Relaxed structures from a DFT study of an adlayer of NH2 on Al-terminated Al3Ta(110)

They can include metastable forms and reference structures, such as a clean host or a free molecule. Learned potentials proposed many of the starting structures, and made any amorphous part.

A slab (Al66H12N6Ta18), relaxed in rev-vdW-DF2 with the first 48 atoms held:
102
Lattice="10.8783 0 0 -2.7196 12.8247 0 0 0 25" pbc="T T F"
Al 1.36 2.138 6
Al 4.079 2.138 6
Al 6.799 2.138 6
Al 9.518 2.138 6
Al -1.36 6.412 6
Al 1.36 6.412 6
Al 4.079 6.412 6
Al 6.799 6.412 6
Al -1.36 10.687 6
Al 1.36 10.687 6
Al 4.079 10.687 6
Al 6.799 10.687 6
Al 0 0 7.36
Ta 2.72 0 7.36
Al 5.439 0 7.36
Ta 8.159 0 7.36
Ta 0 4.275 7.36
Al 2.72 4.275 7.36
Ta 5.439 4.275 7.36
Al 8.159 4.275 7.36
Al 0 8.55 7.36
Ta 2.72 8.55 7.36
Al 5.439 8.55 7.36
Ta 8.159 8.55 7.36
Al 1.36 2.138 8.72
Al 4.079 2.138 8.72
Al 6.799 2.138 8.72
Al 9.518 2.138 8.72
Al -1.36 6.412 8.72
Al 1.36 6.412 8.72
Al 4.079 6.412 8.72
Al 6.799 6.412 8.72
Al -1.36 10.687 8.72
Al 1.36 10.687 8.72
Al 4.079 10.687 8.72
Al 6.799 10.687 8.72
Ta 0 0 10.079
Al 2.72 0 10.079
Ta 5.439 0 10.079
Al 8.159 0 10.079
Al 0 4.275 10.079
Ta 2.72 4.275 10.079
Al 5.439 4.275 10.079
Ta 8.159 4.275 10.079
Ta 0 8.55 10.079
Al 2.72 8.55 10.079
Ta 5.439 8.55 10.079
Al 8.159 8.55 10.079
Al 1.347 2.136 11.43
Al 4.075 2.14 11.418
Al 6.818 2.141 11.425
Al -1.351 6.416 11.43
Al 1.358 6.415 11.434
Al 4.087 6.421 11.436
Al 6.789 6.422 11.433
Al -1.366 10.691 11.427
Al 1.371 10.695 11.427
Al 4.071 10.704 11.433
Al 6.806 10.697 11.431
Al 9.509 2.139 11.476
Ta -0.003 4.259 12.723
Ta 5.436 4.25 12.743
Ta 2.722 8.54 12.73
Ta 8.158 8.524 12.742
Ta 5.444 12.807 12.742
Ta 0.004 12.8 12.767
Al 5.447 0.018 12.913
Al 10.876 0.001 12.871
Al 0.005 8.572 12.933
Al 5.435 8.572 12.948
Al 8.169 4.294 12.961
Al 2.707 4.282 13.086
Al 1.423 2.112 14.107
Al 4.075 2.133 14.051
Al 6.75 2.131 14.107
Al -1.366 6.439 14.124
Al 1.378 6.448 14.123
Al 4.061 6.449 14.127
Al 6.794 6.432 14.135
Al -1.352 10.711 14.132
Al 1.36 10.708 14.128
Al 4.092 10.723 14.133
Al 6.787 10.722 14.132
Al 9.521 2.12 14.296
N 0.166 1.912 15.597
N 8.002 2.373 15.592
N 0.007 6.6 15.565
N 5.424 6.572 15.582
N 8.159 10.802 15.584
N 2.719 10.87 15.575
H 7.951 3.259 16.113
H 0.005 7.463 16.127
H 8.154 9.936 16.135
H 2.706 11.725 16.148
H 0.229 1.056 16.164
H 0.189 2.712 16.24
H 5.408 5.745 16.189
H 0.015 5.797 16.203
H 5.422 7.415 16.172
H 2.723 10.056 16.199
H 8.157 11.598 16.238
H 7.983 1.599 16.267

A slab (Al66H16N8Ta18), relaxed in rev-vdW-DF2 with the first 48 atoms held:
108
Lattice="10.8783 0 0 -2.7196 12.8247 0 0 0 25" pbc="T T F"
Al 1.36 2.138 6
Al 4.079 2.138 6
Al 6.799 2.138 6
Al 9.518 2.138 6
Al -1.36 6.412 6
Al 1.36 6.412 6
Al 4.079 6.412 6
Al 6.799 6.412 6
Al -1.36 10.687 6
Al 1.36 10.687 6
Al 4.079 10.687 6
Al 6.799 10.687 6
Al 0 0 7.36
Ta 2.72 0 7.36
Al 5.439 0 7.36
Ta 8.159 0 7.36
Ta 0 4.275 7.36
Al 2.72 4.275 7.36
Ta 5.439 4.275 7.36
Al 8.159 4.275 7.36
Al 0 8.55 7.36
Ta 2.72 8.55 7.36
Al 5.439 8.55 7.36
Ta 8.159 8.55 7.36
Al 1.36 2.138 8.72
Al 4.079 2.138 8.72
Al 6.799 2.138 8.72
Al 9.518 2.138 8.72
Al -1.36 6.412 8.72
Al 1.36 6.412 8.72
Al 4.079 6.412 8.72
Al 6.799 6.412 8.72
Al -1.36 10.687 8.72
Al 1.36 10.687 8.72
Al 4.079 10.687 8.72
Al 6.799 10.687 8.72
Ta 0 0 10.079
Al 2.72 0 10.079
Ta 5.439 0 10.079
Al 8.159 0 10.079
Al 0 4.275 10.079
Ta 2.72 4.275 10.079
Al 5.439 4.275 10.079
Ta 8.159 4.275 10.079
Ta 0 8.55 10.079
Al 2.72 8.55 10.079
Ta 5.439 8.55 10.079
Al 8.159 8.55 10.079
Al 6.783 2.127 11.425
Al 9.53 2.128 11.422
Al 1.339 6.42 11.424
Al 4.079 6.413 11.418
Al 6.818 6.404 11.424
Al -1.372 10.696 11.422
Al 1.374 10.698 11.425
Al 1.373 2.14 11.475
Al 4.071 2.138 11.479
Al -1.36 6.412 11.476
Al 4.086 10.686 11.479
Al 6.784 10.685 11.476
Ta 8.153 0.004 12.739
Ta -0.003 4.269 12.716
Ta 5.437 4.281 12.739
Ta 2.719 8.544 12.739
Ta 8.159 8.556 12.716
Ta 0.004 12.82 12.739
Al -0.001 0 12.862
Al 5.438 0 12.874
Al 2.708 4.293 12.943
Al 5.449 8.532 12.943
Al 8.17 4.273 12.959
Al -0.013 8.551 12.959
Al 6.851 2.114 14.095
Al 9.468 2.117 14.085
Al 1.407 6.413 14.1
Al 4.078 6.412 14.058
Al 6.748 6.412 14.101
Al -1.312 10.708 14.086
Al 1.305 10.71 14.095
Al 1.326 2.124 14.275
Al 4.123 2.121 14.281
Al 9.517 6.412 14.283
Al 4.033 10.703 14.282
Al 6.83 10.701 14.276
N -0.196 1.896 15.588
N 5.642 1.907 15.604
N 2.722 2.546 15.596
N 8.001 6.17 15.589
N 0.154 6.652 15.589
N 5.433 10.28 15.596
N 2.513 10.917 15.604
N 8.351 10.931 15.588
H 2.737 3.501 15.978
H 5.419 9.326 15.981
H 10.598 1.033 16.141
H 7.951 5.275 16.097
H 0.205 7.546 16.099
H -2.442 11.795 16.139
H 5.726 1.052 16.169
H -0.193 2.689 16.239
H 5.63 2.712 16.24
H 2.525 10.111 16.239
H 8.348 10.139 16.241
H 2.429 11.77 16.17
H 0.169 5.889 16.276
H 7.985 6.931 16.279
H 2.723 1.883 16.381
H 5.433 10.945 16.381

A slab (Al66H16N8Ta18), relaxed in rev-vdW-DF2 with the first 48 atoms held:
108
Lattice="10.8783 0 0 -2.7196 12.8247 0 0 0 25" pbc="T T F"
Al 1.36 2.138 6
Al 4.079 2.138 6
Al 6.799 2.138 6
Al 9.518 2.138 6
Al -1.36 6.412 6
Al 1.36 6.412 6
Al 4.079 6.412 6
Al 6.799 6.412 6
Al -1.36 10.687 6
Al 1.36 10.687 6
Al 4.079 10.687 6
Al 6.799 10.687 6
Al 0 0 7.36
Ta 2.72 0 7.36
Al 5.439 0 7.36
Ta 8.159 0 7.36
Ta 0 4.275 7.36
Al 2.72 4.275 7.36
Ta 5.439 4.275 7.36
Al 8.159 4.275 7.36
Al 0 8.55 7.36
Ta 2.72 8.55 7.36
Al 5.439 8.55 7.36
Ta 8.159 8.55 7.36
Al 1.36 2.138 8.72
Al 4.079 2.138 8.72
Al 6.799 2.138 8.72
Al 9.518 2.138 8.72
Al -1.36 6.412 8.72
Al 1.36 6.412 8.72
Al 4.079 6.412 8.72
Al 6.799 6.412 8.72
Al -1.36 10.687 8.72
Al 1.36 10.687 8.72
Al 4.079 10.687 8.72
Al 6.799 10.687 8.72
Ta 0 0 10.079
Al 2.72 0 10.079
Ta 5.439 0 10.079
Al 8.159 0 10.079
Al 0 4.275 10.079
Ta 2.72 4.275 10.079
Al 5.439 4.275 10.079
Ta 8.159 4.275 10.079
Ta 0 8.55 10.079
Al 2.72 8.55 10.079
Ta 5.439 8.55 10.079
Al 8.159 8.55 10.079
Al 4.062 2.146 11.424
Al 6.799 2.132 11.42
Al 9.534 2.127 11.423
Al 1.342 6.42 11.424
Al 4.095 6.419 11.422
Al -1.374 10.69 11.418
Al 1.379 10.697 11.419
Al 1.37 2.139 11.474
Al 6.804 6.412 11.477
Al 9.514 6.413 11.477
Al 4.083 10.695 11.479
Al 6.79 10.685 11.476
Ta 0.006 4.267 12.719
Ta 5.437 4.262 12.735
Ta 2.724 8.538 12.718
Ta 8.154 8.545 12.732
Ta 0.002 12.807 12.721
Ta 8.158 -0.001 12.757
Al 0 0.011 12.876
Al 5.442 0.02 12.931
Al 8.17 4.257 12.938
Al 5.449 8.54 12.9
Al -0.012 8.559 12.936
Al 2.708 4.274 12.973
Al 4.132 2.136 14.102
Al 6.801 2.136 14.058
Al 9.465 2.131 14.096
Al 1.402 6.426 14.09
Al 4.022 6.435 14.093
Al -1.308 10.703 14.077
Al 1.314 10.705 14.085
Al 1.377 2.106 14.286
Al -1.321 6.405 14.272
Al 6.752 6.41 14.282
Al 4.016 10.66 14.279
Al 6.841 10.697 14.277
N -0.156 1.946 15.588
N 2.886 2.345 15.6
N 8.16 5.989 15.593
N 5.229 6.577 15.612
N 0.182 6.723 15.579
N 5.435 10.377 15.613
N 8.369 10.918 15.587
N 2.511 10.972 15.59
H 8.143 5.032 15.969
H 0.228 7.644 16.033
H 2.929 3.225 16.132
H 5.459 9.485 16.123
H -2.435 11.78 16.143
H 2.478 11.883 16.067
H 10.642 1.108 16.18
H -0.158 2.767 16.206
H 5.238 5.736 16.201
H 5.161 7.396 16.23
H 8.371 10.12 16.232
H 2.908 1.563 16.265
H 0.189 5.998 16.306
H 2.505 10.228 16.297
H 5.418 11.134 16.308
H 8.165 6.646 16.384

A slab (Al66H20N10Ta18), relaxed in rev-vdW-DF2 with the first 48 atoms held:
114
Lattice="10.8783 0 0 -2.7196 12.8247 0 0 0 25" pbc="T T F"
Al 1.36 2.138 6
Al 4.079 2.138 6
Al 6.799 2.138 6
Al 9.518 2.138 6
Al -1.36 6.412 6
Al 1.36 6.412 6
Al 4.079 6.412 6
Al 6.799 6.412 6
Al -1.36 10.687 6
Al 1.36 10.687 6
Al 4.079 10.687 6
Al 6.799 10.687 6
Al 0 0 7.36
Ta 2.72 0 7.36
Al 5.439 0 7.36
Ta 8.159 0 7.36
Ta 0 4.275 7.36
Al 2.72 4.275 7.36
Ta 5.439 4.275 7.36
Al 8.159 4.275 7.36
Al 0 8.55 7.36
Ta 2.72 8.55 7.36
Al 5.439 8.55 7.36
Ta 8.159 8.55 7.36
Al 1.36 2.138 8.72
Al 4.079 2.138 8.72
Al 6.799 2.138 8.72
Al 9.518 2.138 8.72
Al -1.36 6.412 8.72
Al 1.36 6.412 8.72
Al 4.079 6.412 8.72
Al 6.799 6.412 8.72
Al -1.36 10.687 8.72
Al 1.36 10.687 8.72
Al 4.079 10.687 8.72
Al 6.799 10.687 8.72
Ta 0 0 10.079
Al 2.72 0 10.079
Ta 5.439 0 10.079
Al 8.159 0 10.079
Al 0 4.275 10.079
Ta 2.72 4.275 10.079
Al 5.439 4.275 10.079
Ta 8.159 4.275 10.079
Ta 0 8.55 10.079
Al 2.72 8.55 10.079
Ta 5.439 8.55 10.079
Al 8.159 8.55 10.079
Al 1.366 6.411 11.42
Al 9.513 6.412 11.42
Al -1.366 10.688 11.42
Al 1.365 10.687 11.42
Al 1.36 2.137 11.473
Al 4.077 2.146 11.474
Al 6.799 2.138 11.473
Al 9.521 2.13 11.474
Al 4.089 6.413 11.469
Al 6.787 6.413 11.466
Al 4.091 10.687 11.467
Al 6.789 10.687 11.469
Ta 2.717 0.009 12.713
Ta 8.16 0.007 12.732
Ta 0.003 4.265 12.713
Ta 5.439 4.268 12.733
Ta 8.156 8.549 12.708
Ta 2.722 8.55 12.708
Al 2.729 4.314 12.874
Al 8.151 4.332 12.864
Al 5.439 8.551 12.91
Al 2.728 12.767 12.865
Al 8.15 12.785 12.874
Al 0 8.549 13.1
Al -1.289 6.383 14.079
Al 1.294 6.383 14.078
Al -1.293 10.715 14.076
Al 1.289 10.715 14.079
Al 1.356 2.137 14.242
Al 4.072 2.095 14.237
Al 6.796 2.137 14.233
Al 9.52 2.179 14.238
Al 4.004 6.437 14.262
Al 6.881 6.447 14.266
Al 3.997 10.654 14.267
Al 6.876 10.665 14.263
N -0.013 1.64 15.562
N 5.446 1.602 15.553
N 2.726 2.634 15.561
N 8.146 2.675 15.552
N 2.483 6.293 15.613
N 8.402 6.302 15.618
N 5.441 6.631 15.588
N 5.438 10.474 15.588
N 2.474 10.796 15.618
N 8.398 10.805 15.613
H 5.489 0.633 15.88
H -0.057 0.674 15.896
H 2.771 3.6 15.894
H 8.099 3.645 15.875
H 5.442 5.822 16.223
H 2.465 7.16 16.165
H 8.423 7.173 16.161
H 5.437 7.479 16.174
H 5.442 9.627 16.176
H 2.453 9.925 16.162
H 8.418 9.939 16.164
H 5.436 11.285 16.221
H 2.412 5.507 16.274
H 8.475 5.523 16.286
H -2.407 11.591 16.273
H 2.403 11.576 16.285
H 2.718 2.007 16.375
H 8.154 2.058 16.373
H 5.436 2.222 16.372
H -0.003 2.268 16.375

A slab (Al66H20N10Ta18), relaxed in rev-vdW-DF2 with the first 48 atoms held:
114
Lattice="10.8783 0 0 -2.7196 12.8247 0 0 0 25" pbc="T T F"
Al 1.36 2.138 6
Al 4.079 2.138 6
Al 6.799 2.138 6
Al 9.518 2.138 6
Al -1.36 6.412 6
Al 1.36 6.412 6
Al 4.079 6.412 6
Al 6.799 6.412 6
Al -1.36 10.687 6
Al 1.36 10.687 6
Al 4.079 10.687 6
Al 6.799 10.687 6
Al 0 0 7.36
Ta 2.72 0 7.36
Al 5.439 0 7.36
Ta 8.159 0 7.36
Ta 0 4.275 7.36
Al 2.72 4.275 7.36
Ta 5.439 4.275 7.36
Al 8.159 4.275 7.36
Al 0 8.55 7.36
Ta 2.72 8.55 7.36
Al 5.439 8.55 7.36
Ta 8.159 8.55 7.36
Al 1.36 2.138 8.72
Al 4.079 2.138 8.72
Al 6.799 2.138 8.72
Al 9.518 2.138 8.72
Al -1.36 6.412 8.72
Al 1.36 6.412 8.72
Al 4.079 6.412 8.72
Al 6.799 6.412 8.72
Al -1.36 10.687 8.72
Al 1.36 10.687 8.72
Al 4.079 10.687 8.72
Al 6.799 10.687 8.72
Ta 0 0 10.079
Al 2.72 0 10.079
Ta 5.439 0 10.079
Al 8.159 0 10.079
Al 0 4.275 10.079
Ta 2.72 4.275 10.079
Al 5.439 4.275 10.079
Ta 8.159 4.275 10.079
Ta 0 8.55 10.079
Al 2.72 8.55 10.079
Ta 5.439 8.55 10.079
Al 8.159 8.55 10.079
Al 6.784 2.132 11.414
Al 9.533 2.132 11.413
Al 4.065 10.692 11.413
Al 6.814 10.692 11.414
Al 1.365 2.127 11.471
Al 4.074 2.127 11.471
Al -1.361 6.412 11.477
Al 1.36 6.412 11.472
Al 4.08 6.412 11.477
Al 6.799 6.412 11.479
Al -1.354 10.697 11.471
Al 1.355 10.697 11.471
Ta 2.719 0 12.74
Ta 8.158 0 12.73
Ta 0.001 4.274 12.715
Ta 5.437 4.277 12.718
Ta 8.16 8.547 12.718
Ta 2.719 8.551 12.715
Al 5.415 0.002 12.889
Al 2.719 4.245 12.888
Al 8.159 4.235 12.915
Al 0 8.58 12.888
Al 5.439 8.589 12.915
Al -2.696 12.822 12.889
Al 6.855 2.114 14.073
Al 9.463 2.113 14.072
Al 4.134 10.711 14.072
Al 6.742 10.71 14.073
Al 1.36 6.411 14.243
Al 4.097 6.42 14.245
Al 9.501 6.406 14.245
Al 1.291 2.152 14.263
Al 4.147 2.159 14.264
Al 6.799 6.412 14.251
Al -1.429 10.665 14.264
Al 1.427 10.673 14.263
N -0.228 1.952 15.595
N 5.666 1.958 15.597
N 2.718 2.301 15.608
N 8.142 5.821 15.552
N 2.737 5.953 15.574
N -0.016 6.872 15.574
N 5.457 7.004 15.552
N 0 10.525 15.609
N 2.946 10.873 15.596
N 7.93 10.867 15.597
H 8.14 4.826 15.805
H 5.46 7.999 15.805
H 2.742 5.002 15.953
H -0.018 7.824 15.952
H 5.714 1.117 16.188
H 10.6 1.109 16.184
H 2.719 1.449 16.187
H -0.23 2.774 16.21
H 5.67 2.782 16.209
H 7.926 10.043 16.21
H 2.948 10.051 16.211
H -0.002 11.377 16.186
H 2.996 11.716 16.184
H 7.883 11.708 16.187
H 2.715 3.1 16.259
H 0.003 9.725 16.26
H -0.011 6.213 16.362
H 5.448 6.44 16.411
H 8.15 6.385 16.411
H 2.73 6.613 16.361

A slab (Al66H20N10Ta18), relaxed in rev-vdW-DF2 with the first 48 atoms held:
114
Lattice="10.8783 0 0 -2.7196 12.8247 0 0 0 25" pbc="T T F"
Al 1.36 2.138 6
Al 4.079 2.138 6
Al 6.799 2.138 6
Al 9.518 2.138 6
Al -1.36 6.412 6
Al 1.36 6.412 6
Al 4.079 6.412 6
Al 6.799 6.412 6
Al -1.36 10.687 6
Al 1.36 10.687 6
Al 4.079 10.687 6
Al 6.799 10.687 6
Al 0 0 7.36
Ta 2.72 0 7.36
Al 5.439 0 7.36
Ta 8.159 0 7.36
Ta 0 4.275 7.36
Al 2.72 4.275 7.36
Ta 5.439 4.275 7.36
Al 8.159 4.275 7.36
Al 0 8.55 7.36
Ta 2.72 8.55 7.36
Al 5.439 8.55 7.36
Ta 8.159 8.55 7.36
Al 1.36 2.138 8.72
Al 4.079 2.138 8.72
Al 6.799 2.138 8.72
Al 9.518 2.138 8.72
Al -1.36 6.412 8.72
Al 1.36 6.412 8.72
Al 4.079 6.412 8.72
Al 6.799 6.412 8.72
Al -1.36 10.687 8.72
Al 1.36 10.687 8.72
Al 4.079 10.687 8.72
Al 6.799 10.687 8.72
Ta 0 0 10.079
Al 2.72 0 10.079
Ta 5.439 0 10.079
Al 8.159 0 10.079
Al 0 4.275 10.079
Ta 2.72 4.275 10.079
Al 5.439 4.275 10.079
Ta 8.159 4.275 10.079
Ta 0 8.55 10.079
Al 2.72 8.55 10.079
Ta 5.439 8.55 10.079
Al 8.159 8.55 10.079
Al 6.784 2.127 11.416
Al 9.532 2.126 11.416
Al -1.374 10.699 11.416
Al 1.374 10.698 11.416
Al 1.366 2.133 11.471
Al 4.072 2.133 11.47
Al -1.36 6.412 11.48
Al 1.356 6.415 11.477
Al 4.079 6.413 11.477
Al 6.802 6.41 11.477
Al 4.085 10.692 11.469
Al 6.793 10.692 11.471
Ta 8.159 0.009 12.731
Ta 0.002 4.274 12.72
Ta 5.434 4.273 12.717
Ta 2.724 8.552 12.716
Ta 8.155 8.551 12.72
Ta -0.001 12.815 12.731
Al -0.001 0 12.874
Al 5.439 -0.001 12.872
Al 2.719 4.233 12.896
Al 8.158 4.242 12.91
Al 0 8.582 12.91
Al 5.439 8.593 12.896
Al 6.851 2.124 14.072
Al 9.464 2.125 14.072
Al -1.307 10.699 14.072
Al 1.306 10.701 14.072
Al 1.341 6.408 14.249
Al 4.08 6.412 14.244
Al 6.817 6.419 14.249
Al 1.3 2.129 14.271
Al 4.135 2.128 14.27
Al -1.36 6.412 14.252
Al 4.022 10.697 14.27
Al 6.857 10.696 14.271
N -0.229 1.925 15.593
N 5.664 1.923 15.591
N 2.718 2.286 15.626
N 8.172 5.824 15.554
N 2.707 5.945 15.575
N 5.453 6.885 15.573
N -0.016 6.999 15.554
N 5.439 10.545 15.627
N 2.492 10.899 15.592
N 8.386 10.897 15.593
H 8.169 4.828 15.806
H -0.014 7.994 15.807
H 2.707 4.991 15.949
H 5.449 7.841 15.941
H 5.737 1.069 16.161
H 10.576 1.073 16.164
H 2.719 1.43 16.198
H -0.222 2.735 16.223
H 5.657 2.731 16.224
H 2.5 10.089 16.223
H 8.377 10.085 16.221
H 5.438 11.404 16.194
H -2.418 11.747 16.167
H 2.418 11.752 16.164
H 2.719 3.081 16.282
H 5.439 9.753 16.288
H 5.449 6.233 16.367
H -0.011 6.434 16.411
H 8.169 6.388 16.412
H 2.71 6.601 16.365

A slab (Al66H24N12Ta18), relaxed in rev-vdW-DF2 with the first 48 atoms held:
120
Lattice="10.8783 0 0 -2.7196 12.8247 0 0 0 25" pbc="T T F"
Al 1.36 2.138 6
Al 4.079 2.138 6
Al 6.799 2.138 6
Al 9.518 2.138 6
Al -1.36 6.412 6
Al 1.36 6.412 6
Al 4.079 6.412 6
Al 6.799 6.412 6
Al -1.36 10.687 6
Al 1.36 10.687 6
Al 4.079 10.687 6
Al 6.799 10.687 6
Al 0 0 7.36
Ta 2.72 0 7.36
Al 5.439 0 7.36
Ta 8.159 0 7.36
Ta 0 4.275 7.36
Al 2.72 4.275 7.36
Ta 5.439 4.275 7.36
Al 8.159 4.275 7.36
Al 0 8.55 7.36
Ta 2.72 8.55 7.36
Al 5.439 8.55 7.36
Ta 8.159 8.55 7.36
Al 1.36 2.138 8.72
Al 4.079 2.138 8.72
Al 6.799 2.138 8.72
Al 9.518 2.138 8.72
Al -1.36 6.412 8.72
Al 1.36 6.412 8.72
Al 4.079 6.412 8.72
Al 6.799 6.412 8.72
Al -1.36 10.687 8.72
Al 1.36 10.687 8.72
Al 4.079 10.687 8.72
Al 6.799 10.687 8.72
Ta 0 0 10.079
Al 2.72 0 10.079
Ta 5.439 0 10.079
Al 8.159 0 10.079
Al 0 4.275 10.079
Ta 2.72 4.275 10.079
Al 5.439 4.275 10.079
Ta 8.159 4.275 10.079
Ta 0 8.55 10.079
Al 2.72 8.55 10.079
Ta 5.439 8.55 10.079
Al 8.159 8.55 10.079
Al 1.356 2.127 11.441
Al 6.797 2.124 11.444
Al 1.349 6.43 11.423
Al 4.096 6.432 11.424
Al -1.363 10.678 11.417
Al 1.34 10.684 11.444
Al 6.763 10.677 11.405
Al 6.813 6.43 11.489
Al 9.513 6.424 11.491
Al 4.056 10.687 11.463
Al 4.072 2.133 11.57
Al 9.521 2.12 11.585
Ta 5.456 4.3 12.732
Ta 2.7 8.587 12.738
Ta 8.148 8.604 12.727
Ta 5.386 12.745 12.704
Ta -0.033 12.754 12.708
Ta 0.015 4.293 12.777
Al 2.731 4.319 12.926
Al 8.164 4.297 12.899
Al -0.018 8.567 12.857
Al 5.436 8.57 12.851
Al 2.705 12.815 12.86
Al 8.149 12.811 12.886
Al 1.401 2.133 14.095
Al 6.775 2.15 14.112
Al 1.41 6.47 14.084
Al 4.008 6.503 14.074
Al -1.412 10.673 14.107
Al 6.816 10.68 14.114
Al 6.693 6.41 14.3
Al -1.292 6.463 14.296
Al 4.098 10.641 14.308
Al 1.312 10.66 14.304
H 3.817 1.035 14.389
H 9.153 0.964 14.446
N 8.505 1.646 14.93
N 3.145 1.671 14.907
Al 9.817 3.16 15.117
Al 4.34 3.297 15.097
N 8.137 6.274 15.571
N 0.235 6.719 15.613
N 5.191 6.716 15.581
N -0.22 10.397 15.63
N 5.626 10.386 15.638
N 2.707 11.096 15.64
H 2.956 1.203 15.805
H 8.293 1.2 15.835
N 0.411 1.964 15.77
N 5.862 2.285 15.863
H 0.181 1.01 16.077
H 8.16 5.396 16.131
H 5.105 7.59 16.113
H 2.727 12.038 16.052
H 5.034 5.922 16.228
H 8.112 7.078 16.209
H 0.344 7.583 16.16
H -0.328 9.526 16.165
H 5.746 9.513 16.166
H 0.252 5.926 16.264
H -0.212 11.171 16.305
H 5.605 11.154 16.319
H 5.666 1.447 16.427
H 6.437 2.911 16.447
H 2.698 10.418 16.413
H 0.908 2.422 16.545
N 3.717 4.19 16.605
H 2.912 4.818 16.569
N 9.096 3.815 16.744
H 9.604 4.533 17.266
H 8.91 3.072 17.428
H 3.741 3.751 17.527

A slab (Al66H24N12Ta18), relaxed in rev-vdW-DF2 with the first 48 atoms held:
120
Lattice="10.8783 0 0 -2.7196 12.8247 0 0 0 25" pbc="T T F"
Al 1.36 2.138 6
Al 4.079 2.138 6
Al 6.799 2.138 6
Al 9.518 2.138 6
Al -1.36 6.412 6
Al 1.36 6.412 6
Al 4.079 6.412 6
Al 6.799 6.412 6
Al -1.36 10.687 6
Al 1.36 10.687 6
Al 4.079 10.687 6
Al 6.799 10.687 6
Al 0 0 7.36
Ta 2.72 0 7.36
Al 5.439 0 7.36
Ta 8.159 0 7.36
Ta 0 4.275 7.36
Al 2.72 4.275 7.36
Ta 5.439 4.275 7.36
Al 8.159 4.275 7.36
Al 0 8.55 7.36
Ta 2.72 8.55 7.36
Al 5.439 8.55 7.36
Ta 8.159 8.55 7.36
Al 1.36 2.138 8.72
Al 4.079 2.138 8.72
Al 6.799 2.138 8.72
Al 9.518 2.138 8.72
Al -1.36 6.412 8.72
Al 1.36 6.412 8.72
Al 4.079 6.412 8.72
Al 6.799 6.412 8.72
Al -1.36 10.687 8.72
Al 1.36 10.687 8.72
Al 4.079 10.687 8.72
Al 6.799 10.687 8.72
Ta 0 0 10.079
Al 2.72 0 10.079
Ta 5.439 0 10.079
Al 8.159 0 10.079
Al 0 4.275 10.079
Ta 2.72 4.275 10.079
Al 5.439 4.275 10.079
Ta 8.159 4.275 10.079
Ta 0 8.55 10.079
Al 2.72 8.55 10.079
Ta 5.439 8.55 10.079
Al 8.159 8.55 10.079
Al 1.356 2.127 11.441
Al 6.797 2.124 11.444
Al 1.349 6.431 11.423
Al 4.096 6.432 11.424
Al -1.363 10.678 11.417
Al 1.34 10.684 11.444
Al 6.763 10.678 11.405
Al 6.813 6.43 11.489
Al 9.513 6.424 11.491
Al 4.055 10.687 11.462
Al 4.072 2.133 11.569
Al 9.52 2.121 11.585
Ta 5.456 4.299 12.733
Ta 2.699 8.587 12.738
Ta 8.148 8.604 12.726
Ta 5.386 12.746 12.703
Ta -0.033 12.754 12.708
Ta 0.015 4.294 12.777
Al 2.731 4.32 12.926
Al 8.164 4.298 12.9
Al -0.018 8.569 12.856
Al 5.436 8.571 12.851
Al 2.705 12.815 12.861
Al 8.149 12.811 12.886
Al 1.4 2.134 14.094
Al 6.775 2.151 14.113
Al 1.408 6.469 14.084
Al 4.007 6.505 14.074
Al -1.413 10.673 14.106
Al 6.816 10.681 14.114
Al 6.693 6.411 14.3
Al -1.294 6.467 14.295
Al 4.097 10.643 14.308
Al 1.31 10.659 14.305
H 3.817 1.035 14.388
H 9.155 0.973 14.44
N 3.144 1.669 14.906
N 8.506 1.65 14.93
Al 9.817 3.164 15.119
Al 4.34 3.296 15.097
N 8.137 6.275 15.572
N 0.235 6.721 15.613
N 5.191 6.716 15.581
N -0.222 10.399 15.631
N 5.626 10.391 15.638
N 2.705 11.094 15.641
H 2.954 1.2 15.804
H 8.297 1.198 15.834
N 0.411 1.967 15.769
N 5.859 2.279 15.863
H 0.178 1.012 16.075
H 8.161 5.398 16.133
H 5.106 7.589 16.114
H 2.724 12.035 16.055
H 5.034 5.919 16.226
H 8.11 7.08 16.209
H 0.346 7.586 16.157
H -0.332 9.527 16.166
H 5.746 9.52 16.17
H 0.249 5.929 16.265
H -0.213 11.172 16.305
H 5.604 11.161 16.317
H 5.661 1.438 16.423
H 2.697 10.413 16.412
H 0.908 2.423 16.545
H 6.433 2.901 16.452
N 3.721 4.19 16.606
H 2.914 4.815 16.575
N 9.1 3.821 16.747
H 9.61 4.539 17.267
H 8.91 3.082 17.431
H 3.755 3.754 17.529
